Relaxed structures: Pm-3m NbIr3(100) on P63mc MgTe(11-20)

4 cells of NbIr3(100) on 1 of MgTe(11-20), with [001] along [0001]; the film is strained by +1.5% and −4.4% in the plane and +1.3% along its normal. The learned potential PET-MAD placed the film on the substrate, for up to three pairs of terminations. DFT then relaxed up to 6 Å on each side of the interface, with the rest of the substrate held and the rest of the film rigid, and the same atoms of each slab alone.

The interface (36 Ir, 16 Mg, 12 Nb and 16 Te atoms), relaxed in r2SCAN+rVV10:
80
Lattice="7.4361 0 0 0 7.8884 0 0 0 43.2" pbc="T T F"
Te 4.574 1.471 7.557
Te 0.86 6.427 7.56
Mg 7.114 0.871 8.278
Mg 3.399 7.025 8.28
Mg 3.771 2.609 9.943
Mg 0.056 5.284 9.94
Te 0.951 2.617 10.014
Te 4.671 5.275 10.011
Mg 0.02 1.315 12.29
Te 4.665 1.315 12.29
Te 0.947 6.574 12.29
Mg 3.738 6.574 12.29
Te 0.947 2.63 14.567
Mg 3.738 2.63 14.567
Mg 0.02 5.259 14.567
Te 4.665 5.259 14.567
Mg 0.02 1.315 16.844
Te 4.665 1.315 16.844
Te 0.947 6.574 16.844
Mg 3.738 6.574 16.844
Te 0.925 2.606 19.139
Mg 3.703 2.675 19.071
Mg 7.421 5.214 19.071
Te 4.644 5.283 19.139
Te 4.64 1.393 21.323
Te 0.922 6.497 21.323
Mg 7.415 1.212 21.358
Mg 3.697 6.678 21.358
Mg 4.266 1.987 24.013
Mg 0.548 5.904 24.013
Te 0.565 1.992 24.06
Te 4.283 5.899 24.06
Ir 4.274 0.006 25.916
Ir 2.42 1.97 25.923
Ir 6.131 1.971 25.923
Ir 4.274 3.937 25.915
Ir 0.556 3.954 25.915
Ir 2.413 5.919 25.923
Ir 6.138 5.921 25.923
Ir 0.557 7.885 25.916
Nb 2.416 0 27.72
Nb 6.134 0.002 27.72
Nb 2.416 3.946 27.72
Nb 6.134 3.945 27.72
Ir 4.274 1.975 27.806
Ir 0.556 5.916 27.806
Ir 0.557 1.975 27.869
Ir 4.275 5.916 27.869
Ir 4.274 0.007 29.811
Ir 2.421 1.973 29.822
Ir 6.127 1.973 29.822
Ir 4.274 3.939 29.812
Ir 0.556 3.951 29.811
Ir 2.409 5.917 29.822
Ir 6.139 5.917 29.822
Ir 0.556 7.884 29.811
Nb 2.417 0.002 31.721
Nb 6.135 0.002 31.721
Nb 2.417 3.946 31.721
Nb 6.135 3.946 31.721
Ir 0.555 1.973 31.766
Ir 4.273 1.973 31.766
Ir 0.555 5.917 31.766
Ir 4.273 5.917 31.766
Ir 0.556 0 33.734
Ir 4.274 0 33.734
Ir 2.417 1.968 33.749
Ir 6.135 1.968 33.749
Ir 0.556 3.944 33.734
Ir 4.274 3.944 33.734
Ir 2.417 5.913 33.749
Ir 6.135 5.913 33.749
Ir 0.559 1.968 35.647
Ir 4.277 1.968 35.647
Ir 0.559 5.912 35.647
Ir 4.277 5.912 35.647
Nb 2.418 0.001 35.677
Nb 6.136 0.001 35.677
Nb 2.418 3.945 35.677
Nb 6.136 3.945 35.677

The slab of P63mc MgTe(11-20) alone (16 Mg and 16 Te atoms), relaxed in r2SCAN+rVV10:
32
Lattice="7.4361 0 0 0 7.8884 0 0 0 30.24" pbc="T T F"
Te 4.574 1.471 6.971
Te 0.86 6.427 6.974
Mg 7.114 0.871 7.692
Mg 3.399 7.025 7.694
Te 0.951 2.617 9.428
Mg 3.771 2.609 9.356
Mg 0.056 5.284 9.354
Te 4.671 5.275 9.424
Mg 0.02 1.315 11.704
Te 4.665 1.315 11.704
Te 0.947 6.574 11.704
Mg 3.738 6.574 11.704
Te 0.947 2.63 13.981
Mg 3.738 2.63 13.981
Mg 0.02 5.259 13.981
Te 4.665 5.259 13.981
Mg 0.02 1.315 16.258
Te 4.665 1.315 16.258
Te 0.947 6.574 16.258
Mg 3.738 6.574 16.258
Mg 3.71 2.637 18.499
Mg 7.428 5.248 18.496
Te 0.918 2.614 18.564
Te 4.637 5.271 18.562
Te 4.63 1.337 20.793
Te 0.91 6.546 20.793
Mg 0.01 1.318 20.903
Mg 3.725 6.567 20.902
Mg 3.353 3.09 22.515
Mg 7.07 4.798 22.52
Te 0.824 2.48 23.267
Te 4.54 5.407 23.269

The strained slab of Pm-3m NbIr3(100) alone (36 Ir and 12 Nb atoms), relaxed in r2SCAN+rVV10:
48
Lattice="7.4361 0 0 0 7.8884 0 0 0 23.04" pbc="T T F"
Ir 0.547 0.002 6.646
Ir 4.266 0.002 6.646
Ir 2.407 1.974 6.633
Ir 6.125 1.974 6.633
Ir 0.547 3.946 6.646
Ir 4.266 3.946 6.646
Ir 2.407 5.918 6.633
Ir 6.125 5.918 6.633
Nb 2.406 0.002 8.446
Nb 6.125 0.002 8.446
Nb 2.407 3.946 8.446
Nb 6.125 3.946 8.446
Ir 0.547 1.974 8.546
Ir 4.266 1.974 8.546
Ir 0.547 5.918 8.546
Ir 4.265 5.919 8.546
Ir 0.548 0.002 10.509
Ir 4.266 0.002 10.509
Ir 2.406 1.974 10.506
Ir 6.124 1.974 10.506
Ir 0.548 3.946 10.509
Ir 4.266 3.946 10.509
Ir 2.406 5.918 10.506
Ir 6.124 5.918 10.506
Nb 2.408 0.003 12.43
Nb 6.126 0.003 12.43
Nb 2.408 3.947 12.43
Nb 6.126 3.947 12.43
Ir 0.546 1.974 12.475
Ir 4.264 1.974 12.475
Ir 0.546 5.918 12.475
Ir 4.264 5.918 12.475
Ir 0.547 0 14.443
Ir 4.265 0 14.443
Ir 0.547 3.945 14.443
Ir 4.265 3.945 14.443
Ir 2.408 1.969 14.458
Ir 6.126 1.969 14.458
Ir 2.408 5.913 14.458
Ir 6.126 5.913 14.458
Nb 2.409 0.002 16.386
Nb 6.127 0.002 16.386
Ir 0.55 1.969 16.356
Ir 4.268 1.969 16.356
Nb 2.409 3.946 16.386
Nb 6.127 3.946 16.386
Ir 0.55 5.913 16.356
Ir 4.268 5.913 16.356

The interface (36 Ir, 16 Mg, 12 Nb and 16 Te atoms), relaxed in r2SCAN+rVV10:
80
Lattice="7.4361 0 0 0 7.8884 0 0 0 43.2" pbc="T T F"
Te 4.574 1.471 7.443
Te 0.86 6.427 7.446
Mg 7.114 0.871 8.164
Mg 3.399 7.025 8.166
Mg 3.771 2.609 9.828
Mg 0.056 5.284 9.826
Te 0.951 2.617 9.9
Te 4.671 5.275 9.896
Mg 0.02 1.315 12.176
Te 4.665 1.315 12.176
Te 0.947 6.574 12.176
Mg 3.738 6.574 12.176
Te 0.947 2.63 14.453
Mg 3.738 2.63 14.453
Mg 0.02 5.259 14.453
Te 4.665 5.259 14.453
Mg 0.02 1.315 16.73
Te 4.665 1.315 16.73
Te 0.947 6.574 16.73
Mg 3.738 6.574 16.73
Te 0.951 2.631 19.012
Mg 3.736 2.64 18.993
Mg 0.018 5.25 18.994
Te 4.669 5.259 19.013
Te 4.69 1.313 21.236
Te 0.972 6.58 21.236
Mg 0.028 1.288 21.268
Mg 3.745 6.605 21.268
Mg 3.82 2.392 23.639
Te 0.859 2.661 23.57
Te 4.577 5.233 23.57
Mg 0.102 5.503 23.639
Nb 2.122 0.024 26.02
Nb 2.106 3.932 26.002
Nb 5.825 3.964 26.002
Nb 5.84 7.873 26.02
Ir 0.226 1.949 26.056
Ir 3.998 1.952 26.128
Ir 0.28 5.943 26.128
Ir 3.944 5.946 26.056
Ir 0.263 0.017 27.984
Ir 2.11 1.977 27.961
Ir 5.85 1.975 27.998
Ir 0.269 3.946 27.962
Ir 3.987 3.949 27.963
Ir 2.132 5.92 27.998
Ir 5.828 5.918 27.962
Ir 3.981 7.878 27.984
Nb 2.121 0.003 29.993
Nb 5.839 0.005 29.994
Ir 0.262 1.979 29.982
Ir 3.98 1.977 29.973
Nb 2.12 3.949 29.987
Nb 5.838 3.947 29.987
Ir 0.262 5.919 29.973
Ir 3.98 5.917 29.982
Ir 0.262 0.004 31.916
Ir 3.98 0.004 31.916
Ir 2.121 1.975 31.934
Ir 5.839 1.975 31.934
Ir 0.262 3.948 31.916
Ir 3.98 3.948 31.916
Ir 2.121 5.919 31.934
Ir 5.839 5.919 31.934
Ir 0.263 1.976 33.914
Ir 3.981 1.976 33.914
Ir 0.263 5.921 33.914
Ir 3.981 5.921 33.914
Nb 2.122 0.005 33.965
Nb 5.84 0.005 33.965
Nb 2.122 3.95 33.965
Nb 5.84 3.95 33.965
Ir 0.265 0.004 35.763
Ir 3.983 0.004 35.763
Ir 2.124 1.976 35.787
Ir 5.842 1.976 35.787
Ir 0.265 3.948 35.763
Ir 3.983 3.948 35.763
Ir 2.124 5.92 35.787
Ir 5.842 5.92 35.787

The strained slab of Pm-3m NbIr3(100) alone (36 Ir and 12 Nb atoms), relaxed in r2SCAN+rVV10:
48
Lattice="7.4361 0 0 0 7.8884 0 0 0 23.04" pbc="T T F"
Nb 2.137 0.007 6.61
Nb 5.855 0.007 6.61
Nb 2.137 3.951 6.61
Nb 5.855 3.951 6.61
Ir 0.278 1.979 6.706
Ir 3.996 1.979 6.706
Ir 0.278 5.923 6.706
Ir 3.996 5.923 6.706
Ir 0.278 0.007 8.585
Ir 3.996 0.007 8.585
Ir 2.137 1.979 8.585
Ir 5.855 1.979 8.585
Ir 0.278 3.951 8.585
Ir 3.996 3.951 8.585
Ir 2.137 5.923 8.585
Ir 5.855 5.923 8.585
Nb 2.137 0.007 10.571
Nb 5.855 0.007 10.571
Ir 0.278 1.979 10.58
Ir 3.996 1.979 10.58
Nb 2.137 3.951 10.571
Nb 5.855 3.951 10.571
Ir 0.278 5.923 10.58
Ir 3.996 5.923 10.58
Ir 0.278 0.007 12.512
Ir 3.996 0.007 12.512
Ir 2.137 1.978 12.53
Ir 5.855 1.978 12.53
Ir 0.278 3.951 12.512
Ir 3.996 3.951 12.512
Ir 2.137 5.922 12.53
Ir 5.855 5.922 12.53
Ir 0.279 1.98 14.51
Ir 3.997 1.98 14.51
Ir 0.279 5.924 14.51
Ir 3.997 5.924 14.51
Nb 2.138 0.009 14.561
Nb 5.856 0.009 14.561
Nb 2.138 3.953 14.561
Nb 5.856 3.953 14.561
Ir 0.28 0.007 16.359
Ir 3.998 0.007 16.359
Ir 2.14 1.979 16.383
Ir 5.858 1.979 16.383
Ir 0.28 3.951 16.359
Ir 3.998 3.951 16.359
Ir 2.14 5.923 16.383
Ir 5.858 5.923 16.383
